Relaxed structures from a DFT study of these cases:
- the reaction Hthd → thd* + H* (by O-H scission, opening one of the surface's Si-O bonds; Hthd = 2,2,6,6-tetramethyl-3,5-heptanedione (enol)) on amorphous SiO2 with 4.1 OH per nm²
- the reaction OH* + Hthd → thd* + H2O (Hthd = 2,2,6,6-tetramethyl-3,5-heptanedione (enol)) on amorphous SiO2 with 4.1 OH per nm²
- 2,2,6,6-tetramethyl-3,5-heptanedione (enol) adsorbed on amorphous SiO2 with 4.1 OH per nm²

They can include metastable forms and reference structures, such as a clean host or a free molecule. Learned potentials proposed many of the starting structures, and made any amorphous part.

A slab (C11H32O62Si29), relaxed in r2SCAN+rVV10 with the first 34 atoms held:
134
Lattice="12.0481 0 0 -0.1842 12.0409 0 0 0 32.5" pbc="T T F"
H 6.495 8.504 6
H 1.397 2.37 6.221
H 5.891 4.253 6.189
H 11.44 11.547 6.236
O 0.269 11.59 6.618
O 0.771 2.226 6.933
O 8.161 3.645 7.092
H 10.634 4.226 7.212
Si 6.606 3.958 7.436
Si 6.571 8.685 7.449
Si 0.771 0.764 7.654
O 7.192 10.182 7.744
H 2.94 4.14 7.884
Si 9.444 3.98 8.027
O 5.941 2.668 8.148
O 7.549 7.546 8.092
O 5.076 8.57 8.086
O 2.237 0.405 8.21
O 6.488 5.182 8.481
O 9.145 0.083 8.704
O 11.695 0.874 8.784
O 9.067 5.368 8.81
O 3.884 10.753 8.875
O 9.703 2.679 8.951
Si 7.654 6.183 8.968
Si 7.948 10.878 9
Si 3.326 0.06 9.346
Si 10.2 1.178 9.301
Si 4.285 9.267 9.312
O 8.806 9.659 9.647
O 2.968 8.441 9.835
O 6.863 11.426 10.101
O 5.329 9.28 10.562
O 2.308 11.819 10.685
Si 3.007 4.29 9.328
O 3.008 5.887 9.451
O 4.472 1.163 9.662
Si 5.364 2.517 9.668
O 4.375 3.743 9.989
O 1.794 3.586 10.145
O 7.328 6.419 10.54
Si 2.847 7.017 10.562
O 6.532 2.64 10.799
O 10.351 1.097 10.904
Si 9.197 9.478 11.216
O 1.396 6.79 11.255
O 10.68 10.011 11.492
O 11.731 3.263 11.576
O 4.13 7.02 11.57
Si 1.299 3.31 11.666
O 9.001 7.965 11.722
Si 7.108 11.491 11.704
O 9.046 3.178 11.798
Si 10.452 2.348 11.939
Si 4.959 8.392 11.902
O 7.959 0.867 12.013
Si 7.605 2.438 12.002
Si 7.658 7.083 11.97
Si 2.015 0.291 12.139
O 8.176 10.361 12.104
O 1.967 1.924 12.219
O 0.336 11.804 12.372
O 6.4 7.986 12.495
O 1.702 4.584 12.62
Si 1.177 6.127 12.723
O 5.87 11.326 12.735
O 3.962 9.254 12.831
Si 11.424 10.593 12.804
O 7.943 6.055 13.182
O 11.719 6.149 13.336
O 0.243 9.333 13.332
O 2.773 11.63 13.265
O 10.716 1.811 13.431
O 7.093 2.75 13.507
O 1.965 7.191 13.68
Si 3.373 10.275 13.936
O 10.375 11.223 13.882
H 3.696 5.31 14.341
Si 1.175 8.47 14.337
Si 5.951 11.279 14.384
Si 10.269 0.684 14.509
H 8.032 10.492 14.629
O 8.682 0.89 14.742
Si 8.27 6.45 14.736
Si 11.231 6.602 14.839
O 9.733 7.164 14.766
Si 7.354 1.836 14.853
H 5.129 4.417 14.873
O 2.288 9.502 14.869
O 7.129 10.272 14.887
O 4.576 10.648 14.929
O 6.175 0.733 14.965
H 5.078 6.182 15.027
C 4.482 5.271 15.092
H 7.089 8.341 15.157
O 7.161 7.404 15.399
O 0.163 7.783 15.403
O 8.388 5.091 15.631
O 1.928 4.043 15.741
H 1.524 3.099 15.767
O 11.215 5.324 15.846
O 10.978 0.861 15.926
H 9.292 4.912 15.937
H 7.597 3.681 16.032
H 0.006 4.867 15.998
H 11.934 1.03 16.051
O 7.306 2.755 16.159
H 2.216 6.498 16.166
O 1.398 1.712 16.305
C 3.005 3.946 16.519
C 3.898 5.158 16.516
H 3.683 7.292 16.749
H 1.496 11.083 16.706
C 3.06 6.4 16.844
C 2.351 1.685 17.137
H 4.013 11.652 17.059
C 3.244 2.79 17.22
H 5.669 4.174 17.322
H 5.667 5.932 17.444
C 5.04 5.041 17.522
C 1.333 11.438 17.723
H 0.297 11.767 17.81
H 4.106 2.735 17.863
H 2.677 6.355 17.867
C 2.498 0.509 18.088
C 3.75 12.011 18.054
H 4.667 0.72 18.351
H 1.478 10.594 18.4
H 4.665 4.977 18.547
H 3.829 11.173 18.749
C 2.178 1.033 19.5
H 1.164 1.437 19.548
H 2.876 1.813 19.807
H 2.251 0.208 20.212

A slab (C11H32O62Si29), relaxed in r2SCAN+rVV10 with the first 34 atoms held:
134
Lattice="12.0481 0 0 -0.1842 12.0409 0 0 0 32.5" pbc="T T F"
H 6.495 8.504 6
H 1.397 2.37 6.221
H 5.891 4.253 6.189
H 11.44 11.547 6.236
O 0.269 11.59 6.618
O 0.771 2.226 6.933
O 8.161 3.645 7.092
H 10.634 4.226 7.212
Si 6.606 3.958 7.436
Si 6.571 8.685 7.449
Si 0.771 0.764 7.654
O 7.192 10.182 7.744
H 2.94 4.14 7.884
Si 9.444 3.98 8.027
O 5.941 2.668 8.148
O 7.549 7.546 8.092
O 5.076 8.57 8.086
O 2.237 0.405 8.21
O 6.488 5.182 8.481
O 9.145 0.083 8.704
O 11.695 0.874 8.784
O 9.067 5.368 8.81
O 3.884 10.753 8.875
O 9.703 2.679 8.951
Si 7.654 6.183 8.968
Si 7.948 10.878 9
Si 3.326 0.06 9.346
Si 10.2 1.178 9.301
Si 4.285 9.267 9.312
O 8.806 9.659 9.647
O 2.968 8.441 9.835
O 6.863 11.426 10.101
O 5.329 9.28 10.562
O 2.308 11.819 10.685
Si 3.01 4.293 9.33
O 3.004 5.888 9.47
O 4.472 1.163 9.661
Si 5.364 2.516 9.669
O 4.379 3.745 9.99
O 1.797 3.585 10.146
O 7.314 6.417 10.534
Si 2.849 7.023 10.576
O 6.529 2.627 10.807
O 10.35 1.091 10.902
Si 9.199 9.467 11.213
O 1.406 6.806 11.284
O 10.692 9.974 11.491
O 11.724 3.269 11.561
O 4.133 7.031 11.581
Si 1.291 3.311 11.662
O 8.995 7.955 11.712
Si 7.113 11.49 11.704
O 9.046 3.177 11.787
Si 10.451 2.35 11.926
Si 4.961 8.403 11.912
O 7.967 0.863 12.032
Si 7.609 2.435 12.007
Si 7.652 7.077 11.963
Si 2.005 0.283 12.139
O 8.184 10.361 12.102
O 1.947 1.917 12.213
O 0.332 11.778 12.367
O 6.406 7.994 12.493
O 1.684 4.582 12.625
Si 1.175 6.133 12.747
O 5.873 11.331 12.733
Si 11.437 10.555 12.802
O 3.975 9.266 12.852
O 7.936 6.034 13.16
O 11.712 6.165 13.336
O 2.762 11.632 13.271
O 10.722 1.802 13.414
O 0.256 9.308 13.352
O 7.121 2.758 13.516
O 1.976 7.166 13.728
O 10.362 11.192 13.858
Si 3.367 10.283 13.957
H 3.543 4.101 14.127
H 4.165 2.467 14.411
Si 1.183 8.45 14.378
Si 5.954 11.285 14.384
Si 10.295 0.652 14.468
H 8.012 10.406 14.532
Si 8.26 6.448 14.711
O 9.709 7.19 14.726
O 8.742 0.94 14.8
Si 11.202 6.604 14.841
Si 7.387 1.856 14.869
H 1.232 3.163 14.915
C 3.991 3.442 14.872
O 2.293 9.499 14.889
O 7.122 10.258 14.873
O 4.566 10.7 14.938
O 6.228 0.735 14.967
H 7.044 8.317 15.117
H 4.957 3.856 15.164
H 1.972 1.597 15.28
O 7.122 7.379 15.353
O 0.149 7.767 15.426
O 8.396 5.105 15.626
C 1.765 2.592 15.677
O 11.206 0.694 15.8
O 11.139 5.314 15.823
H 9.312 4.955 15.926
H 7.611 3.708 16.041
C 3.069 3.264 16.092
H -0.033 5 16.145
O 7.327 2.778 16.172
H 11.134 1.458 16.374
H 1.109 2.477 16.541
H 5.13 8.505 16.548
O 1.617 5.133 16.578
H 3.945 1.395 16.708
C 2.783 4.647 16.66
C 3.775 2.386 17.136
H 1.83 6.542 17.226
H 4.818 4.969 17.324
C 3.831 5.396 17.26
H 4.748 2.785 17.421
H 3.881 9.338 17.48
H 6.41 6.551 17.604
C 4.814 8.781 17.554
O 2.419 7.221 17.684
C 3.608 6.659 17.765
H 3.163 2.273 18.034
H 5.58 9.429 17.986
C 4.646 7.527 18.429
C 5.989 6.814 18.574
H 6.694 7.485 19.067
H 5.901 5.914 19.186
H 3.169 8.453 19.741
C 4.124 7.934 19.817
H 4.847 8.601 20.29
H 3.994 7.06 20.459

A slab (C11H32O62Si29), relaxed in r2SCAN+rVV10 with the first 34 atoms held:
134
Lattice="12.0481 0 0 -0.1842 12.0409 0 0 0 32.5" pbc="T T F"
H 6.495 8.504 6
H 1.397 2.37 6.221
H 5.891 4.253 6.189
H 11.44 11.547 6.236
O 0.269 11.59 6.618
O 0.771 2.226 6.933
O 8.161 3.645 7.092
H 10.634 4.226 7.212
Si 6.606 3.958 7.436
Si 6.571 8.685 7.449
Si 0.771 0.764 7.654
O 7.192 10.182 7.744
H 2.94 4.14 7.884
Si 9.444 3.98 8.027
O 5.941 2.668 8.148
O 7.549 7.546 8.092
O 5.076 8.57 8.086
O 2.237 0.405 8.21
O 6.488 5.182 8.481
O 9.145 0.083 8.704
O 11.695 0.874 8.784
O 9.067 5.368 8.81
O 3.884 10.753 8.875
O 9.703 2.679 8.951
Si 7.654 6.183 8.968
Si 7.948 10.878 9
Si 3.326 0.06 9.346
Si 10.2 1.178 9.301
Si 4.285 9.267 9.312
O 8.806 9.659 9.647
O 2.968 8.441 9.835
O 6.863 11.426 10.101
O 5.329 9.28 10.562
O 2.308 11.819 10.685
Si 3.009 4.286 9.328
O 2.983 5.881 9.471
O 4.469 1.167 9.66
Si 5.363 2.518 9.668
O 4.383 3.752 9.986
O 1.806 3.553 10.133
O 7.327 6.412 10.541
Si 2.84 7.022 10.572
O 6.524 2.63 10.807
O 10.359 1.102 10.901
Si 9.195 9.476 11.216
O 1.391 6.813 11.28
O 11.733 3.292 11.546
O 10.681 9.995 11.507
O 4.125 7.025 11.576
Si 1.301 3.299 11.654
O 9.002 7.961 11.711
Si 7.109 11.494 11.706
O 9.041 3.194 11.752
Si 10.451 2.378 11.905
Si 4.962 8.395 11.907
O 7.969 0.868 12.02
Si 7.614 2.44 11.997
Si 7.663 7.08 11.97
Si 2.011 0.274 12.144
O 8.174 10.36 12.101
O 1.941 1.907 12.221
O 0.345 11.757 12.388
O 6.402 7.982 12.492
O 1.734 4.575 12.596
Si 1.179 6.105 12.727
O 5.869 11.335 12.735
Si 11.415 10.567 12.829
O 3.974 9.25 12.854
O 7.962 6.067 13.189
O 2.778 11.623 13.266
O 10.708 1.848 13.394
O 11.745 6.09 13.376
O 0.196 9.288 13.387
O 7.141 2.764 13.511
O 1.979 7.159 13.71
O 10.363 11.229 13.885
Si 3.376 10.276 13.953
H 4.102 5.378 14.22
Si 1.162 8.443 14.372
Si 5.954 11.299 14.388
Si 10.325 0.711 14.479
Si 8.306 6.491 14.737
H 8.045 10.547 14.661
O 8.749 0.925 14.789
O 9.781 7.174 14.753
Si 7.407 1.855 14.861
H 4.966 3.992 14.903
H 5.722 5.595 14.856
Si 11.247 6.525 14.888
O 2.281 9.49 14.869
O 7.14 10.296 14.883
O 4.577 10.676 14.94
O 6.223 0.754 14.956
C 4.786 5.063 15.011
H 7.146 8.416 15.117
H 2.288 5.936 15.248
O 7.212 7.48 15.372
O 0.211 7.692 15.45
O 1.949 5.168 15.739
O 8.376 5.151 15.66
H 3.49 7.352 15.744
O 11.254 0.84 15.769
H 9.292 4.963 15.947
O 11.093 5.252 15.868
H 7.606 3.716 16.035
H 11.608 1.697 16.101
H 11.799 4.601 16.079
O 7.354 2.777 16.161
C 4.247 5.392 16.419
C 2.911 4.693 16.533
H 1.329 0.214 16.561
C 4.056 6.912 16.566
H 5.036 7.388 16.554
O 0.469 3.044 16.713
H 3.015 0.617 16.951
C 2.678 3.62 17.335
H 6.178 5.477 17.34
C 2.03 0.401 17.373
C 1.494 2.811 17.389
H 5.475 3.866 17.386
C 5.245 4.928 17.476
H 3.554 7.16 17.504
H 3.504 3.317 17.951
H 1.929 11.531 17.971
H 11.462 1.105 18.086
C 1.552 1.557 18.276
H 4.875 5.133 18.483
C 0.165 1.257 18.855
H 3.576 1.708 19.122
C 2.535 1.698 19.446
H 0.219 0.347 19.455
H 11.884 2.071 19.504
H 2.343 2.6 20.032
H 2.415 0.838 20.107

A slab (C11H32O62Si29), relaxed in r2SCAN+rVV10 with the first 34 atoms held:
134
Lattice="12.0481 0 0 -0.1842 12.0409 0 0 0 32.5" pbc="T T F"
H 6.495 8.504 6
H 1.397 2.37 6.221
H 5.891 4.253 6.189
H 11.44 11.547 6.236
O 0.269 11.59 6.618
O 0.771 2.226 6.933
O 8.161 3.645 7.092
H 10.634 4.226 7.212
Si 6.606 3.958 7.436
Si 6.571 8.685 7.449
Si 0.771 0.764 7.654
O 7.192 10.182 7.744
H 2.94 4.14 7.884
Si 9.444 3.98 8.027
O 5.941 2.668 8.148
O 7.549 7.546 8.092
O 5.076 8.57 8.086
O 2.237 0.405 8.21
O 6.488 5.182 8.481
O 9.145 0.083 8.704
O 11.695 0.874 8.784
O 9.067 5.368 8.81
O 3.884 10.753 8.875
O 9.703 2.679 8.951
Si 7.654 6.183 8.968
Si 7.948 10.878 9
Si 3.326 0.06 9.346
Si 10.2 1.178 9.301
Si 4.285 9.267 9.312
O 8.806 9.659 9.647
O 2.968 8.441 9.835
O 6.863 11.426 10.101
O 5.329 9.28 10.562
O 2.308 11.819 10.685
Si 3.017 4.295 9.33
O 3.019 5.892 9.456
O 4.472 1.163 9.662
Si 5.368 2.514 9.67
O 4.385 3.745 9.99
O 1.807 3.599 10.158
O 7.326 6.416 10.539
Si 2.848 7.018 10.569
O 6.536 2.625 10.805
O 10.359 1.099 10.904
Si 9.203 9.47 11.21
O 1.402 6.779 11.268
O 10.694 9.995 11.463
O 11.736 3.276 11.567
O 4.13 7.027 11.578
Si 1.304 3.319 11.675
O 9.005 7.958 11.716
Si 7.117 11.49 11.703
O 9.052 3.178 11.791
Si 10.462 2.356 11.931
Si 4.962 8.397 11.907
O 7.977 0.861 12.024
Si 7.616 2.432 12.004
Si 7.66 7.082 11.968
Si 2.017 0.292 12.14
O 8.181 10.354 12.097
O 1.962 1.925 12.223
O 0.339 11.8 12.377
O 6.405 7.99 12.493
O 1.7 4.583 12.646
Si 1.179 6.13 12.746
O 5.88 11.334 12.735
O 3.976 9.265 12.84
Si 11.424 10.581 12.78
O 7.942 6.056 13.182
O 0.246 9.331 13.321
O 2.787 11.644 13.263
O 10.738 1.818 13.423
O 11.724 6.158 13.364
O 7.12 2.748 13.513
O 1.971 7.205 13.688
O 10.326 11.201 13.817
Si 3.387 10.291 13.941
Si 1.183 8.487 14.338
H 3.668 5.357 14.414
Si 5.973 11.281 14.384
Si 10.31 0.658 14.471
H 8.047 10.443 14.543
Si 8.276 6.473 14.73
O 9.727 7.211 14.738
O 8.749 0.932 14.79
Si 7.397 1.847 14.865
H 5.242 5.99 14.921
Si 11.224 6.644 14.855
O 2.292 9.525 14.864
O 7.155 10.268 14.867
O 4.593 10.667 14.933
O 6.231 0.729 14.973
H 4.935 4.242 14.955
C 4.488 5.226 15.117
H 7.087 8.359 15.15
O 7.156 7.419 15.388
O 0.168 7.818 15.411
O 8.408 5.123 15.635
O 11.204 0.651 15.797
O 11.182 5.402 15.903
H 7.609 3.705 16.031
H 9.306 4.981 15.979
H 11.767 1.374 16.118
O 1.785 4.578 16.128
O 7.325 2.777 16.162
H 0.011 5.098 16.194
H 2.54 6.936 16.192
H 1.123 3.336 16.363
H 1.22 11.816 16.414
H 2.992 11.975 16.43
H 4.178 7.527 16.522
C 3.999 5.377 16.574
C 2.887 4.359 16.73
O 0.981 2.391 16.791
C 3.429 6.782 16.795
C 2.107 11.814 17.047
H 5.658 4.19 17.357
H 5.912 5.931 17.362
C 2.102 2.181 17.463
C 3.076 3.154 17.456
C 5.169 5.149 17.528
H 2.194 10.829 17.508
H 3.162 6.932 17.844
H 3.999 2.986 17.981
C 2.204 0.845 18.148
H 0.041 0.632 18.389
H 4.365 0.85 18.444
H 4.85 5.201 18.572
C 0.944 0.619 18.998
C 3.449 0.758 19.029
H 0.83 11.684 19.481
H 3.282 11.824 19.518
H 0.854 1.38 19.777
H 3.45 1.525 19.806

A slab (C11H32O62Si29), relaxed in r2SCAN+rVV10 with the first 34 atoms held:
134
Lattice="12.0481 0 0 -0.1842 12.0409 0 0 0 32.5" pbc="T T F"
H 6.495 8.504 6
H 1.397 2.37 6.221
H 5.891 4.253 6.189
H 11.44 11.547 6.236
O 0.269 11.59 6.618
O 0.771 2.226 6.933
O 8.161 3.645 7.092
H 10.634 4.226 7.212
Si 6.606 3.958 7.436
Si 6.571 8.685 7.449
Si 0.771 0.764 7.654
O 7.192 10.182 7.744
H 2.94 4.14 7.884
Si 9.444 3.98 8.027
O 5.941 2.668 8.148
O 7.549 7.546 8.092
O 5.076 8.57 8.086
O 2.237 0.405 8.21
O 6.488 5.182 8.481
O 9.145 0.083 8.704
O 11.695 0.874 8.784
O 9.067 5.368 8.81
O 3.884 10.753 8.875
O 9.703 2.679 8.951
Si 7.654 6.183 8.968
Si 7.948 10.878 9
Si 3.326 0.06 9.346
Si 10.2 1.178 9.301
Si 4.285 9.267 9.312
O 8.806 9.659 9.647
O 2.968 8.441 9.835
O 6.863 11.426 10.101
O 5.329 9.28 10.562
O 2.308 11.819 10.685
Si 3.019 4.29 9.327
O 3.02 5.886 9.454
O 4.472 1.164 9.661
Si 5.369 2.513 9.671
O 4.386 3.744 9.992
O 1.809 3.581 10.145
O 7.32 6.411 10.538
Si 2.843 7.017 10.56
O 6.53 2.626 10.811
O 10.363 1.102 10.901
O 1.379 6.78 11.23
Si 9.194 9.471 11.216
O 10.681 9.988 11.503
O 11.737 3.286 11.56
O 4.115 7.027 11.581
Si 1.304 3.304 11.661
O 8.996 7.956 11.71
Si 7.11 11.493 11.706
O 9.048 3.188 11.763
Si 10.456 2.368 11.917
Si 4.957 8.397 11.908
O 7.976 0.864 12.021
Si 7.62 2.435 12.003
Si 7.655 7.077 11.967
Si 2.007 0.275 12.143
O 8.172 10.355 12.102
O 1.953 1.913 12.222
O 0.335 11.772 12.371
O 6.398 7.982 12.488
O 1.727 4.587 12.614
Si 1.153 6.126 12.7
O 5.869 11.343 12.735
Si 11.421 10.567 12.818
O 3.977 9.257 12.853
O 7.941 6.054 13.18
O 11.712 6.107 13.335
O 2.762 11.616 13.27
O 10.715 1.833 13.406
O 0.217 9.304 13.377
O 7.149 2.757 13.518
O 1.961 7.178 13.653
O 10.365 11.216 13.877
Si 3.37 10.272 13.959
H 4.191 5.059 14.204
Si 1.168 8.436 14.36
Si 5.95 11.299 14.388
Si 10.332 0.688 14.486
H 8.032 10.504 14.63
H 2.478 4.632 14.655
Si 8.274 6.487 14.728
O 9.743 7.192 14.73
O 8.759 0.916 14.797
Si 11.215 6.544 14.849
Si 7.42 1.848 14.869
H 4.733 3.523 14.927
O 2.291 9.471 14.877
O 7.126 10.283 14.879
O 4.569 10.689 14.94
O 6.231 0.752 14.962
H 5.718 4.982 15.031
C 4.697 4.606 15.064
H 7.079 8.384 15.117
O 1.93 4.415 15.424
O 7.151 7.446 15.36
O 0.192 7.691 15.421
O 8.361 5.152 15.657
H 3.246 6.868 15.656
O 11.269 0.788 15.778
O 11.05 5.28 15.829
H 9.289 4.979 15.924
H 7.631 3.705 16.046
H 11.682 4.554 16.051
H 11.48 1.661 16.176
O 7.378 2.767 16.172
C 4.064 4.991 16.413
H 4.857 6.997 16.366
C 2.693 4.358 16.52
C 3.88 6.521 16.469
O 0.082 3.115 16.841
H 5.963 5.041 17.405
H 3.435 6.826 17.417
H 1.021 0.331 17.544
C 4.993 4.563 17.548
H 5.151 3.485 17.563
C 2.204 3.759 17.643
C 0.967 3.033 17.717
H 10.851 1.363 18.231
H 2.537 0.898 18.27
C 1.472 0.74 18.449
H 2.863 3.718 18.491
H 4.611 4.887 18.518
C 0.776 2.048 18.875
C 11.334 1.792 19.106
H 1.367 0.002 19.248
H 10.812 2.716 19.364
H 11.215 1.09 19.933
H 2.494 2.584 20.135
C 1.405 2.557 20.178
H 1.041 3.552 20.438
H 1.132 1.879 20.988

A slab (C11H32O62Si29), relaxed in r2SCAN+rVV10 with the first 34 atoms held:
134
Lattice="12.0481 0 0 -0.1842 12.0409 0 0 0 32.5" pbc="T T F"
H 6.495 8.504 6
H 1.397 2.37 6.221
H 5.891 4.253 6.189
H 11.44 11.547 6.236
O 0.269 11.59 6.618
O 0.771 2.226 6.933
O 8.161 3.645 7.092
H 10.634 4.226 7.212
Si 6.606 3.958 7.436
Si 6.571 8.685 7.449
Si 0.771 0.764 7.654
O 7.192 10.182 7.744
H 2.94 4.14 7.884
Si 9.444 3.98 8.027
O 5.941 2.668 8.148
O 7.549 7.546 8.092
O 5.076 8.57 8.086
O 2.237 0.405 8.21
O 6.488 5.182 8.481
O 9.145 0.083 8.704
O 11.695 0.874 8.784
O 9.067 5.368 8.81
O 3.884 10.753 8.875
O 9.703 2.679 8.951
Si 7.654 6.183 8.968
Si 7.948 10.878 9
Si 3.326 0.06 9.346
Si 10.2 1.178 9.301
Si 4.285 9.267 9.312
O 8.806 9.659 9.647
O 2.968 8.441 9.835
O 6.863 11.426 10.101
O 5.329 9.28 10.562
O 2.308 11.819 10.685
Si 3.015 4.295 9.33
O 3.017 5.891 9.462
O 4.473 1.163 9.659
Si 5.366 2.514 9.671
O 4.384 3.746 9.99
O 1.804 3.597 10.153
O 7.318 6.419 10.536
Si 2.847 7.021 10.571
O 6.526 2.621 10.817
O 10.35 1.093 10.902
Si 9.201 9.468 11.212
O 1.395 6.79 11.264
O 11.726 3.277 11.548
O 10.692 9.983 11.485
O 4.124 7.034 11.585
Si 1.294 3.311 11.668
O 8.994 7.957 11.718
Si 7.115 11.489 11.702
O 9.043 3.181 11.771
Si 10.451 2.361 11.914
Si 4.951 8.409 11.914
O 7.968 0.86 12.041
Si 7.613 2.433 12.011
Si 7.645 7.085 11.966
Si 2.016 0.286 12.143
O 8.188 10.362 12.099
O 1.948 1.918 12.209
O 0.339 11.785 12.37
O 6.398 7.999 12.494
O 1.677 4.582 12.637
Si 1.166 6.13 12.732
O 5.873 11.316 12.723
O 3.96 9.272 12.847
Si 11.434 10.57 12.796
O 7.923 6.05 13.173
O 11.704 6.154 13.347
O 0.241 9.315 13.347
O 2.775 11.635 13.269
O 10.719 1.827 13.406
O 7.152 2.754 13.531
O 1.961 7.18 13.697
O 10.357 11.205 13.851
H 3.815 4.415 14.028
Si 3.372 10.292 13.966
Si 1.18 8.463 14.357
Si 5.973 11.266 14.371
Si 10.329 0.669 14.466
H 8.049 10.425 14.535
Si 8.23 6.464 14.727
O 9.695 7.188 14.746
O 8.781 0.942 14.835
H 5.412 4.253 14.77
H 4.605 5.828 14.754
Si 11.194 6.628 14.835
O 6.253 0.717 14.95
Si 7.412 1.838 14.876
C 4.445 4.751 14.851
O 2.297 9.49 14.883
O 7.156 10.255 14.857
O 4.602 10.654 14.934
H 7.033 8.341 15.138
O 2.579 2.577 15.373
O 7.105 7.402 15.376
O 0.156 7.772 15.417
H 1.826 4.954 15.469
H 2.463 1.569 15.567
O 8.355 5.114 15.634
O 11.306 0.711 15.749
O 11.124 5.352 15.857
H 7.587 3.693 16.047
H 9.257 4.963 15.959
H 11.436 1.53 16.228
O 7.336 2.756 16.184
C 3.789 4.451 16.21
H 11.955 4.987 16.175
C 3.455 2.978 16.281
C 2.464 5.223 16.314
H 2.652 6.296 16.281
O 2.692 0.323 16.352
C 3.501 0.737 17.216
C 3.951 2.097 17.206
H 4.953 5.954 17.213
H 3.463 10.004 17.222
H 5.66 4.342 17.311
C 4.72 4.894 17.335
H 1.954 4.991 17.255
H 5.65 11.231 17.372
H 4.672 2.434 17.931
H 2.073 10.521 18.169
C 3.162 10.463 18.163
H 5.999 0.654 18.347
H 4.261 4.755 18.316
C 5.322 11.723 18.288
C 3.791 11.843 18.327
H 3.483 9.819 18.984
H 5.657 11.117 19.133
C 3.545 0.403 19.675
H 2.461 0.531 19.718
H 4.012 1.371 19.859
H 3.654 11.768 20.481

A slab (H12O60Si29), relaxed in r2SCAN+rVV10 with the first 34 atoms held:
101
Lattice="12.0481 0 0 -0.1842 12.0409 0 0 0 32.5" pbc="T T F"
H 6.495 8.504 6
H 1.397 2.37 6.221
H 5.891 4.253 6.189
H 11.44 11.547 6.236
O 0.269 11.59 6.618
O 0.771 2.226 6.933
O 8.161 3.645 7.092
H 10.634 4.226 7.212
Si 6.606 3.958 7.436
Si 6.571 8.685 7.449
Si 0.771 0.764 7.654
O 7.192 10.182 7.744
H 2.94 4.14 7.884
Si 9.444 3.98 8.027
O 5.941 2.668 8.148
O 7.549 7.546 8.092
O 5.076 8.57 8.086
O 2.237 0.405 8.21
O 6.488 5.182 8.481
O 9.145 0.083 8.704
O 11.695 0.874 8.784
O 9.067 5.368 8.81
O 3.884 10.753 8.875
O 9.703 2.679 8.951
Si 7.654 6.183 8.968
Si 7.948 10.878 9
Si 3.326 0.06 9.346
Si 10.2 1.178 9.301
Si 4.285 9.267 9.312
O 8.806 9.659 9.647
O 2.968 8.441 9.835
O 6.863 11.426 10.101
O 5.329 9.28 10.562
O 2.308 11.819 10.685
Si 3.015 4.295 9.329
O 3.014 5.892 9.455
O 4.471 1.164 9.661
Si 5.366 2.515 9.67
O 4.383 3.746 9.988
O 1.806 3.598 10.158
O 7.323 6.42 10.536
Si 2.855 7.019 10.569
O 6.528 2.627 10.811
O 10.353 1.096 10.902
Si 9.198 9.474 11.215
O 1.411 6.78 11.276
O 10.685 9.995 11.498
O 11.73 3.276 11.553
O 4.138 7.026 11.574
Si 1.298 3.309 11.671
O 9.002 7.961 11.716
Si 7.108 11.492 11.704
O 9.043 3.183 11.773
Si 10.451 2.364 11.915
Si 4.962 8.4 11.91
O 7.964 0.865 12.03
Si 7.609 2.438 12.01
Si 7.657 7.083 11.966
Si 2.013 0.28 12.142
O 8.184 10.366 12.104
O 1.949 1.914 12.218
O 0.338 11.78 12.376
O 6.409 7.998 12.49
O 1.692 4.568 12.651
Si 1.182 6.118 12.743
O 5.866 11.32 12.724
O 3.964 9.254 12.845
Si 11.431 10.568 12.811
O 7.942 6.051 13.169
O 11.718 6.142 13.348
O 2.769 11.621 13.268
O 10.722 1.828 13.406
O 0.233 9.306 13.357
O 7.135 2.758 13.523
O 1.969 7.168 13.715
O 10.375 11.211 13.887
Si 3.374 10.275 13.955
Si 1.178 8.45 14.364
Si 5.955 11.276 14.377
Si 10.306 0.692 14.47
H 8.013 10.407 14.469
Si 8.239 6.456 14.729
O 8.746 0.923 14.799
Si 11.199 6.606 14.837
O 9.706 7.181 14.757
O 6.226 0.728 14.947
Si 7.389 1.846 14.873
O 2.282 9.5 14.881
O 7.14 10.263 14.853
O 4.578 10.669 14.936
H 7.03 8.334 15.137
O 7.114 7.397 15.369
O 0.156 7.756 15.423
O 8.35 5.104 15.626
O 11.257 0.947 15.755
O 11.114 5.321 15.84
H 9.253 4.923 15.932
H 11.867 4.742 15.975
H 7.545 3.691 16.07
O 7.326 2.746 16.186
H 11.288 0.294 16.455
